Relaxed structures from a DFT study of these cases:
- Ti on In's site with added H near the interface of amorphous HfO2 on amorphous In2O3
- Ti on In's site near the interface of amorphous HfO2 on amorphous In2O3

They can include metastable forms and reference structures, such as a clean host or a free molecule. Learned potentials proposed many of the starting structures, and made any amorphous part.

A periodic cell (HHf40In51O158Ti, charge +2), relaxed in r2SCAN:
251
Lattice="11 0 0 0 11 0 0 0 26.2338" pbc="T T T"
O 10.878 9.506 0.018
Hf 7.725 8.16 0.22
Hf 5.596 5.466 0.326
O 9.526 7.162 0.264
O 5.837 9.468 0.268
O -0.001 4.593 0.416
In 9.842 0.256 0.609
O 1.083 0.838 0.571
In 1.814 5.716 0.566
O 3.91 6.441 0.553
O 7.74 0.892 0.737
O 2.74 3.688 0.997
O 2.794 9.672 1.117
In 5.755 0.338 1.401
In 0.784 2.922 1.403
In 4.324 8.295 1.401
O 3.808 1.27 1.6
O 6.561 7.198 1.685
O 8.671 9.361 1.681
O 9.933 1.999 1.875
In 10.721 8.349 1.901
In 7.951 2.843 2.031
O 5.618 4.598 2.104
O 1.493 7.253 2.096
In 2.151 0.154 2.448
O 6.128 2.014 2.654
In 4.219 3.063 2.696
O 1.026 4.763 2.902
O 8.274 4.652 3.138
O 0.225 10.197 3.095
O 1.401 1.958 3.286
O 5.687 10.157 3.254
In 6.525 5.927 3.446
O 4.275 7.501 3.387
In 7.524 9.109 3.358
In 10.18 5.37 3.624
O 9.946 7.482 3.73
In 2.394 6.441 3.777
In 10.342 1.402 3.891
O 8.3 1.899 4.07
O 3.53 4.498 4.174
O 2.736 10.546 4.496
In 6.395 0.905 4.561
In 1.595 3.61 4.648
O 7.113 7.547 4.594
O 4.396 1.966 4.651
O 10.448 3.418 4.777
In 4.287 9.029 4.852
In 0.848 9.592 5.047
O 7.913 10.327 5.023
O 2.289 8.041 5.302
In 8.322 3.578 5.399
O 6.432 4.949 5.384
O 1.29 5.599 5.553
O 10.77 0.478 5.698
O 9.228 5.517 5.692
In 8.952 7.551 5.691
In 4.813 3.672 5.808
In 3.268 0.855 6.122
O 6.769 2.351 6.202
O 5.17 10.662 6.187
O 1.925 2.573 6.424
O 10.404 8.889 6.489
O 4.675 7.886 6.672
In 9.057 10.583 6.681
In 10.779 4.958 6.991
In 6.077 6.294 7.027
In 2.662 6.702 6.985
O 4.223 5.178 7.223
O 7.546 7.889 7.285
O 9.701 3.115 7.448
In 0.398 1.637 7.49
O 4.278 2.317 7.49
O 1.965 10.885 7.579
In 6.095 1.36 7.869
In 5.78 9.316 7.861
O 1.583 5.007 8.125
O 7.516 10.752 8.24
O 10.126 6.482 8.309
O 10.271 0.106 8.364
In 3.006 3.609 8.516
In 0.47 9.238 8.534
O 7.279 5.227 8.59
O 1.79 7.668 8.603
O 4.805 10.948 8.995
In 8.327 7.158 9.119
O 1.534 2.184 9.341
In 8.744 3.535 9.313
O 5.867 7.778 9.324
In 2.709 0.365 9.548
O 6.692 2.411 9.58
In 0.753 6.063 9.719
O 9.64 8.872 9.691
In 8.925 10.906 9.968
O 10.455 4.42 10.058
In 6.032 4.471 10.127
O 4.041 4.277 10.167
O 1.417 9.983 10.385
O 9.421 1.86 10.619
In 5.581 0.758 10.822
In 0.405 2.9 11.095
Ti 5.606 7.886 11.123
O 7.858 7.362 11.183
O 3.629 1.19 11.256
O 7.818 4.264 11.254
O 3.75 7.531 11.302
O 5.985 9.717 11.331
O 1.71 4.793 11.532
O 0.543 7.2 11.451
O 5.759 5.97 11.688
In 9.714 8.271 11.787
In 2.044 8.664 11.84
In 3.68 5.428 11.989
O 8.88 10.245 11.998
O 6.813 1.132 12.363
In 8.292 2.593 12.387
In 7.744 5.803 12.695
O 1.039 1.704 12.764
O 10.201 3.718 12.864
In 3.08 2.222 12.984
In 0.257 5.524 12.95
O 4.454 3.722 13.102
In 7.032 10.187 13.2
O 5.924 8.257 13.308
O 0.176 9.075 13.288
O 9.516 6.797 13.36
O 3.163 9.125 13.532
In 10.131 10.814 13.628
H 6.411 7.547 13.799
O 9.233 1.613 13.996
O 7.171 3.488 14.126
O 1.531 4.044 14.247
O 3.947 6.106 14.192
O 6.771 6.051 14.532
O 3.65 1.003 14.567
Hf 0.128 2.666 14.552
O 8.707 9.36 14.611
Hf 5.383 4.335 14.805
O 0.774 6.488 14.759
In 2.18 10.48 14.771
Hf 4.343 8.116 14.893
O 6.835 0.329 15.085
O 0.439 0.562 15.129
Hf 10.447 8 15.151
Hf 2.393 5.487 15.544
Hf 7.914 2.241 15.598
O 9.654 3.623 15.644
O 1.187 8.874 15.705
O 6.095 8.397 15.842
O 3.579 3.86 15.917
O 3.769 9.791 16.111
Hf 4.883 0.664 16.198
O 5.879 2.616 16.229
O 9.206 6.534 16.246
O 3.277 7.199 16.394
O 9.1 0.83 16.549
Hf 7.141 6.842 16.473
Hf 8.031 10.096 16.488
O 0.902 2.469 16.564
O 5.695 5.367 16.676
O 9.981 9.323 16.843
Hf 9.381 4.739 17.28
Hf 0.065 0.834 17.402
O 1.707 5.067 17.379
Hf 2.193 8.579 17.429
O 8.008 3.241 17.463
O 6.216 10.738 17.452
O 3.619 1.194 17.624
Hf 2.547 3.144 17.669
O 7.783 8.386 17.738
O 1.432 10.445 17.909
Hf 6.226 4.011 18.014
O 0.608 7.504 18.12
O 7.633 5.633 18.237
O 4.385 3.465 18.55
O 10.585 4.471 18.786
Hf 9.88 8.645 18.804
O 8.456 10.399 18.779
O 1.466 1.716 18.942
O 10.044 1.597 19.021
Hf 6.537 9.699 19.123
O 3.138 9.087 19.205
Hf 2.895 0.186 19.397
Hf 1.182 5.849 19.384
O 5.812 7.863 19.364
O 2.116 3.922 19.646
O 3.114 6.316 19.555
O 9.026 7.225 19.892
O 4.944 10.748 19.903
Hf 0.214 2.956 20.145
O 6.114 4.492 20.077
Hf 7.122 6.425 20.23
O 10.465 9.917 20.24
Hf 8.924 0.608 20.419
Hf 4.077 3.684 20.531
Hf 4.007 7.697 20.512
O 7.189 1.811 20.582
O 0.486 7.434 20.649
O 3.645 1.72 20.781
O 7.182 10.247 21.041
O 0.269 4.925 21.186
O 1.899 10.776 21.208
O 9.565 2.493 21.337
O 8.42 5.144 21.274
Hf 5.616 0.79 21.542
O 5.462 6.683 21.51
Hf 0.828 9.115 21.73
Hf 7.441 3.499 21.828
Hf 9.883 6.544 21.844
O 1.077 2.485 21.995
O 3.187 4.74 21.983
O 7.791 7.595 21.995
O 2.765 8.084 22.04
O 5.361 2.863 22.143
O 9.315 0.133 22.365
O 10.002 8.535 22.638
O 4.243 10.931 22.724
Hf 2.46 1.077 22.831
Hf 8.042 9.568 22.882
Hf 1.309 4.457 23.029
O 6.451 4.799 23.187
O 0.637 6.467 23.216
Hf 10.224 1.794 23.281
Hf 6.48 6.816 23.391
O 6.773 0.339 23.497
O 8.2 2.789 23.509
Hf 4.432 4.411 23.618
O 6.161 8.848 23.635
O 0.804 0.608 23.826
O 2.989 2.832 23.819
O 1.15 9.049 23.817
O 9.198 6.291 23.896
O 10.746 3.664 24.009
O 4.557 6.447 23.973
Hf 2.621 7.323 24.001
O 2.495 5.24 24.514
Hf 5.026 10.315 24.529
Hf 10.473 7.88 24.685
O 8.586 9.029 24.799
O 3.139 0.435 24.866
O 3.53 8.917 24.913
O 9.351 1.13 25.01
Hf 7.428 1.787 25.097
In 9.411 4.764 25.335
O 6.882 6.58 25.432
O 4.995 3.879 25.503
O 5.494 1.123 25.589
O 1.29 7.396 25.612
Hf 1.789 10.088 25.563
In 3.553 2.24 25.88
O 7.839 3.62 26.195

A periodic cell (HHf40In51O158Ti, charge +4), relaxed in HSE06:
251
Lattice="11 0 0 0 11 0 0 0 26.2338" pbc="T T T"
O 10.89 9.52 0.031
Hf 5.382 5.516 0.193
O 9.515 7.232 0.343
Hf 7.731 8.204 0.291
O 5.804 9.509 0.285
O 1.096 0.87 0.534
O 10.938 4.565 0.463
In 9.8 0.23 0.619
O 3.764 6.532 0.602
O 7.729 0.879 0.733
In 1.691 5.741 0.769
O 2.713 3.718 0.965
O 2.779 9.762 1.115
In 0.782 2.869 1.302
In 5.752 0.396 1.402
In 4.279 8.376 1.4
O 3.822 1.344 1.603
O 8.672 9.433 1.751
O 9.935 1.97 1.855
O 6.584 7.47 1.879
In 7.989 2.859 1.99
O 5.587 4.729 2.002
In 10.671 8.444 1.954
O 1.434 7.396 2.142
In 2.16 0.219 2.45
O 6.158 2.101 2.633
In 4.262 3.143 2.662
O 1.082 4.922 2.902
O 8.325 4.695 3.024
O 0.229 10.287 3.12
O 1.391 2.037 3.233
O 5.661 10.272 3.282
In 6.626 5.917 3.369
O 4.167 7.654 3.383
In 7.383 9.08 3.353
In 10.18 5.405 3.586
In 2.362 6.57 3.785
O 9.968 7.503 3.764
In 10.361 1.465 3.867
O 8.328 1.966 4.089
O 3.569 4.523 4.158
O 2.697 10.638 4.513
In 6.426 0.969 4.551
In 1.639 3.67 4.588
O 7.115 7.498 4.644
O 4.44 1.996 4.652
O 10.487 3.508 4.72
In 4.224 9.126 4.85
O 7.858 10.315 5.038
In 0.833 9.684 5.053
O 6.5 4.911 5.32
In 8.374 3.595 5.448
O 2.249 8.126 5.364
O 1.391 5.633 5.571
O 10.735 0.557 5.691
O 9.253 5.574 5.709
In 8.977 7.62 5.654
In 4.859 3.691 5.781
In 3.269 0.934 6.117
O 6.814 2.327 6.242
O 5.096 10.679 6.208
O 1.925 2.645 6.395
O 10.407 8.976 6.512
O 4.71 7.891 6.589
In 9.021 10.671 6.655
In 10.848 5.052 6.949
In 6.171 6.351 6.868
In 2.791 6.689 6.895
O 4.317 5.203 7.184
O 7.581 7.963 7.289
O 9.767 3.231 7.42
In 0.397 1.708 7.451
O 4.275 2.353 7.498
O 1.935 10.964 7.585
In 5.824 9.392 7.737
In 6.092 1.454 7.969
O 1.661 5.136 8.145
O 10.22 0.22 8.339
O 10.278 6.576 8.316
O 7.488 10.813 8.254
In 3.031 3.669 8.498
O 1.941 7.796 8.548
In 0.421 9.356 8.488
O 7.306 5.392 8.567
O 4.8 0.03 9.09
In 8.427 7.202 9.057
O 5.67 7.948 9.221
H 2.633 8.066 9.172
O 1.521 2.272 9.328
In 8.739 3.562 9.27
In 2.668 0.468 9.543
O 6.832 2.661 9.451
O 9.664 8.951 9.658
In 0.73 5.964 9.776
In 8.9 10.979 9.959
O 4.076 4.346 10.136
O 10.384 4.421 10.097
In 6.068 4.577 10.079
O 1.472 9.955 10.287
O 9.406 1.903 10.64
Ti 5.405 7.905 10.94
In 5.366 0.534 11.031
In 0.352 2.871 11.108
O 7.832 7.444 11.072
O 3.552 7.579 11.1
O 3.496 1.22 11.348
O 7.722 4.375 11.379
O 0.483 7.182 11.408
O 1.642 4.774 11.519
O 5.643 6.144 11.612
O 5.809 9.559 11.641
In 9.682 8.283 11.743
In 3.617 5.411 11.947
In 1.926 8.694 11.859
O 8.932 10.251 11.967
O 6.903 1.062 12.163
In 8.267 2.655 12.401
In 7.573 6.025 12.669
O 0.941 1.601 12.758
O 10.208 3.692 12.892
In 0.159 5.521 12.923
In 2.98 2.285 13.102
O 4.425 3.757 13.114
O 0.213 9.056 13.219
In 7.187 10.262 13.241
O 9.441 6.841 13.322
O 3.123 9.179 13.472
In 10.285 10.859 13.512
O 6.101 8.475 13.881
O 9.236 1.553 13.98
O 3.603 6.261 13.957
O 7.149 3.236 14.171
O 1.601 3.894 14.185
O 6.595 5.845 14.484
O 3.681 0.984 14.578
Hf 0.103 2.622 14.567
O 8.863 9.407 14.612
Hf 4.196 8.059 14.729
Hf 5.444 4.115 14.834
O 0.664 6.338 14.78
In 2.211 10.48 14.829
O 6.91 0.267 15.103
Hf 10.424 7.957 15.145
O 0.476 0.533 15.153
O 6.256 8.379 15.322
Hf 2.368 5.418 15.495
Hf 7.968 2.105 15.656
O 9.643 3.524 15.675
O 1.193 8.821 15.691
O 3.592 3.824 15.888
O 3.815 9.689 16.088
Hf 4.919 0.605 16.228
O 9.111 6.372 16.157
O 5.902 2.506 16.278
O 3.329 7.116 16.333
Hf 7.131 6.675 16.379
Hf 8.101 9.992 16.511
O 9.197 0.707 16.601
O 0.935 2.466 16.563
O 5.715 5.222 16.67
O 9.844 8.9 16.927
Hf 9.367 4.658 17.306
Hf 0.134 0.842 17.437
O 1.767 5.019 17.368
Hf 2.279 8.52 17.413
O 8.032 3.142 17.51
O 7.217 8.34 17.464
O 6.3 10.786 17.465
O 3.582 1.084 17.591
Hf 2.587 3.099 17.659
O 1.345 10.312 17.964
Hf 6.265 3.927 18.058
O 0.752 7.414 18.123
O 7.637 5.574 18.213
O 4.426 3.341 18.551
O 10.623 4.425 18.769
O 8.522 10.138 18.78
O 1.495 1.657 18.939
O 10.062 1.532 19.029
Hf 10.146 8.576 18.984
Hf 6.532 9.632 19.1
O 3.189 9.02 19.198
Hf 2.914 0.114 19.431
Hf 1.247 5.776 19.366
O 5.809 7.837 19.525
O 2.149 3.858 19.618
O 3.159 6.263 19.605
O 8.951 7.285 19.824
O 4.968 10.721 19.883
Hf 0.227 2.909 20.146
O 6.116 4.469 20.086
Hf 7.109 6.399 20.29
Hf 8.94 0.52 20.419
O 10.525 9.959 20.367
Hf 4.103 3.612 20.523
O 7.215 1.767 20.575
O 0.405 7.479 20.593
Hf 4.016 7.635 20.606
O 3.647 1.653 20.8
O 7.202 10.203 21.02
O 0.309 4.908 21.149
O 1.961 10.684 21.233
O 9.592 2.426 21.326
O 8.456 5.11 21.261
Hf 5.651 0.735 21.538
O 5.456 6.623 21.634
Hf 7.472 3.454 21.822
Hf 0.854 9.082 21.838
O 3.213 4.683 21.941
Hf 9.877 6.526 21.878
O 1.096 2.445 21.98
O 7.814 7.526 22.025
O 5.391 2.822 22.116
O 2.729 7.99 22.114
O 9.278 0.106 22.377
O 9.994 8.503 22.686
O 4.269 10.884 22.717
Hf 2.51 1.055 22.812
Hf 8.027 9.536 22.903
Hf 1.322 4.428 22.994
O 6.497 4.75 23.202
O 0.572 6.419 23.198
Hf 10.242 1.735 23.272
O 6.771 0.279 23.484
O 8.232 2.728 23.486
Hf 6.569 6.752 23.495
Hf 4.445 4.38 23.572
O 6.166 8.786 23.655
O 0.835 0.523 23.771
O 3.014 2.805 23.796
O 9.128 6.257 23.95
O 1.143 8.966 23.905
O 10.779 3.608 23.999
Hf 2.617 7.277 24.112
O 4.658 6.357 24.198
O 2.538 5.212 24.402
Hf 5.034 10.283 24.541
O 3.163 0.441 24.843
Hf 10.443 7.854 24.75
O 8.565 9.013 24.826
O 9.373 1.078 25.003
O 3.511 8.909 24.961
Hf 7.447 1.745 25.087
In 9.428 4.664 25.292
O 4.976 3.837 25.47
O 5.505 1.109 25.569
O 6.871 6.585 25.584
O 1.219 7.233 25.624
Hf 1.778 10.149 25.558
In 3.56 2.242 25.866
O 7.905 3.523 26.148

A periodic cell (HHf40In51O158Ti, charge +2), relaxed in HSE06:
251
Lattice="11 0 0 0 11 0 0 0 26.2338" pbc="T T T"
O 10.873 9.515 0.046
Hf 5.535 5.534 0.327
O 9.509 7.195 0.314
Hf 7.71 8.153 0.251
O 5.796 9.482 0.301
O 10.984 4.55 0.402
O 3.839 6.481 0.549
In 9.836 0.259 0.628
O 1.058 0.861 0.583
In 1.765 5.691 0.603
O 7.739 0.869 0.743
O 2.711 3.685 1.007
O 2.74 9.702 1.135
In 5.735 0.365 1.405
In 0.759 2.911 1.424
In 4.256 8.327 1.39
O 3.785 1.292 1.613
O 6.498 7.169 1.653
O 8.638 9.345 1.725
O 9.916 1.975 1.917
In 10.7 8.347 1.925
In 7.951 2.838 2.024
O 5.572 4.64 2.1
O 1.45 7.22 2.11
In 2.117 0.171 2.469
O 6.115 2.048 2.64
In 4.205 3.097 2.687
O 0.975 4.731 2.907
O 0.217 10.171 3.105
O 8.261 4.651 3.156
O 1.349 1.954 3.312
O 5.66 10.224 3.267
In 6.536 5.949 3.42
O 4.201 7.59 3.375
In 7.488 9.207 3.394
In 10.169 5.366 3.656
In 2.364 6.462 3.79
O 10.004 7.456 3.773
In 10.303 1.443 3.948
O 8.267 1.938 4.079
O 3.475 4.536 4.161
O 7.166 7.571 4.531
O 2.679 10.563 4.525
In 6.341 0.963 4.561
O 4.34 2.033 4.639
In 1.575 3.609 4.653
O 10.417 3.442 4.834
In 4.224 9.076 4.855
O 7.872 10.402 5.033
In 0.798 9.585 5.052
In 8.241 3.634 5.35
O 2.238 8.04 5.326
O 6.365 5.031 5.366
O 1.254 5.586 5.559
O 10.731 0.463 5.716
O 9.185 5.506 5.728
In 8.945 7.538 5.678
In 4.762 3.741 5.793
In 3.211 0.898 6.121
O 6.695 2.442 6.169
O 5.107 10.747 6.167
O 1.835 2.551 6.43
O 10.364 8.883 6.5
O 4.68 7.966 6.627
In 9.03 10.579 6.692
In 10.752 4.861 6.976
In 6.016 6.352 7.032
In 2.575 6.696 6.985
O 4.173 5.248 7.208
O 7.532 7.876 7.29
O 4.231 2.386 7.458
O 9.7 3.06 7.514
In 0.357 1.573 7.555
O 1.923 10.905 7.616
In 6.036 1.406 7.812
In 5.75 9.384 7.835
O 1.548 4.984 8.133
O 7.442 10.801 8.111
O 10.177 6.427 8.276
O 10.179 0.055 8.428
In 2.965 3.605 8.54
O 7.237 5.275 8.595
In 0.437 9.241 8.587
O 1.791 7.657 8.654
O 4.759 0 8.961
In 8.406 7.096 9.031
O 5.655 7.855 9.281
O 1.527 2.172 9.382
In 8.705 3.416 9.357
O 6.662 2.436 9.534
In 2.701 0.359 9.578
In 0.703 5.997 9.74
O 9.61 8.802 9.715
In 8.702 10.77 10.013
O 10.373 4.37 10.086
In 6.019 4.516 10.118
H 3.305 7.574 10.123
O 4.037 4.273 10.16
O 1.4 9.984 10.389
O 9.313 1.775 10.656
In 5.659 0.743 10.761
O 6.683 9.856 10.775
Ti 5.958 8.024 11.039
In 0.375 2.879 11.117
O 7.796 7.357 11.085
O 3.523 7.586 11.071
O 3.712 1.119 11.256
O 7.711 4.255 11.343
O 0.452 7.167 11.446
O 1.659 4.813 11.49
O 5.676 6.12 11.565
In 9.662 8.248 11.817
In 3.643 5.436 11.945
In 1.869 8.689 11.91
O 8.956 10.224 12.091
O 6.747 1.119 12.414
In 8.277 2.565 12.438
In 7.568 5.854 12.714
O 1.137 1.746 12.756
In 3.185 2.178 12.947
O 10.207 3.67 12.865
O 5.721 8.647 12.9
In 0.196 5.508 12.957
O 4.465 3.762 13.099
In 7.081 10.213 13.232
O 9.396 6.74 13.294
O 0.152 9.002 13.311
O 3.094 9.202 13.461
In 10.168 10.771 13.708
O 3.678 6.281 13.922
O 9.282 1.581 14.021
O 7.219 3.366 14.198
O 1.512 4.092 14.23
Hf 0.174 2.663 14.537
O 6.511 5.925 14.468
O 3.726 1.026 14.575
Hf 4.442 8.116 14.587
O 8.794 9.345 14.661
Hf 5.439 4.166 14.846
O 0.678 6.444 14.801
In 2.246 10.508 14.798
O 6.922 0.301 15.127
O 0.51 0.569 15.124
Hf 10.433 7.982 15.206
Hf 2.407 5.532 15.475
O 6.205 8.406 15.5
Hf 7.994 2.152 15.663
O 9.695 3.561 15.688
O 1.176 8.911 15.719
O 3.594 3.89 15.875
O 3.845 9.764 16.039
Hf 4.939 0.614 16.215
O 9.075 6.46 16.16
O 3.388 7.219 16.243
O 5.921 2.558 16.276
Hf 7.059 6.827 16.384
O 0.982 2.477 16.544
Hf 8.058 10 16.529
O 9.198 0.724 16.592
O 5.725 5.282 16.681
O 9.902 9.036 16.95
Hf 9.359 4.733 17.273
Hf 2.338 8.579 17.333
Hf 0.145 0.874 17.427
O 1.806 5.09 17.363
O 8.048 3.199 17.503
O 6.289 10.775 17.492
O 3.631 1.145 17.603
Hf 2.602 3.165 17.637
O 7.456 8.36 17.658
O 1.406 10.393 17.951
Hf 6.274 3.977 18.05
O 0.775 7.484 18.093
O 7.632 5.616 18.251
O 4.426 3.421 18.555
O 10.63 4.487 18.734
O 8.54 10.251 18.829
O 1.507 1.72 18.933
O 10.08 1.587 19.029
Hf 10.145 8.627 18.968
Hf 6.573 9.674 19.137
O 3.206 9.07 19.16
Hf 1.25 5.841 19.329
Hf 2.927 0.17 19.399
O 5.812 7.881 19.489
O 2.148 3.918 19.619
O 3.168 6.293 19.603
O 9.017 7.291 19.874
O 4.971 10.749 19.914
Hf 0.237 2.97 20.129
O 6.131 4.487 20.096
Hf 7.135 6.429 20.234
Hf 8.957 0.584 20.43
O 10.551 10.005 20.354
Hf 4.101 3.681 20.529
O 7.222 1.815 20.603
O 0.444 7.533 20.568
Hf 4.017 7.701 20.551
O 3.67 1.715 20.789
O 0.294 4.958 21.14
O 7.203 10.26 21.058
O 1.975 10.748 21.229
O 9.609 2.477 21.335
O 8.441 5.159 21.28
Hf 5.644 0.79 21.538
O 5.458 6.648 21.543
Hf 7.45 3.512 21.843
Hf 9.895 6.568 21.849
Hf 0.869 9.133 21.809
O 1.114 2.502 21.973
O 3.205 4.72 21.981
O 7.804 7.584 22.023
O 5.383 2.867 22.14
O 2.759 8.09 22.075
O 9.294 0.145 22.39
O 10.006 8.539 22.668
O 4.275 10.961 22.747
Hf 2.501 1.102 22.817
Hf 8.038 9.572 22.907
Hf 1.325 4.477 22.988
O 0.681 6.5 23.135
O 6.463 4.799 23.207
Hf 10.244 1.788 23.275
Hf 6.457 6.823 23.398
O 6.789 0.325 23.534
O 8.221 2.783 23.513
Hf 4.436 4.411 23.626
O 6.145 8.855 23.636
O 0.832 0.592 23.781
O 3.023 2.832 23.827
O 9.272 6.27 23.925
O 1.138 9.037 23.883
O 10.772 3.661 23.972
O 4.552 6.444 24.019
Hf 2.602 7.315 24.047
O 2.489 5.233 24.483
Hf 5.02 10.321 24.551
Hf 10.452 7.883 24.723
O 8.563 9.013 24.822
O 3.145 0.462 24.881
O 3.502 8.939 24.946
O 9.384 1.132 25.021
Hf 7.453 1.762 25.1
In 9.427 4.697 25.298
O 6.878 6.585 25.431
O 4.983 3.908 25.522
O 5.5 1.136 25.602
O 1.234 7.31 25.613
Hf 1.774 10.145 25.573
In 3.567 2.264 25.89
O 7.888 3.572 26.196
